Relaxed structures from a DFT study of these cases:
- cleavage on the (103) plane of WSi2 (I4/mmm); C11b structure
- the (103) surface of WSi2 (I4/mmm); C11b structure, cut between atomic planes 2.00 Å apart, with W and Si outermost on both sides

They can include metastable forms, forms that only their symmetry keeps from distorting, and reference structures, such as a clean host or a free molecule. Many lattices were held, and may come from another functional. Learned potentials proposed many of the starting structures, and made any amorphous part.

A slab (16 Si and 8 W atoms), relaxed in r2SCAN with the first 6 atoms held:
24
Lattice="3.2106 0 0 1.6053 6.1971 0 0 0 26.7" pbc="T T F"
Si 3.211 1.725 12.312
W 1.605 3.784 12.322
Si 3.211 5.842 12.331
W 3.211 0.081 14.342
Si 3.211 4.221 14.333
Si 1.605 2.139 14.352
Si 1.605 4.531 6.21
Si 1.605 0.545 6.304
W 3.211 2.502 6.372
Si 3.211 0.885 8.276
Si 1.605 2.935 8.268
W 3.211 5.022 8.254
W 1.605 1.302 10.32
Si 3.211 3.368 10.306
Si 1.605 5.443 10.281
W 3.211 2.563 16.344
Si 1.605 0.497 16.358
Si 1.605 4.62 16.383
Si 3.211 0.93 18.396
Si 1.605 2.98 18.388
W 3.211 5.04 18.41
W 1.605 1.363 20.292
Si 3.211 3.32 20.36
Si 1.605 5.531 20.454
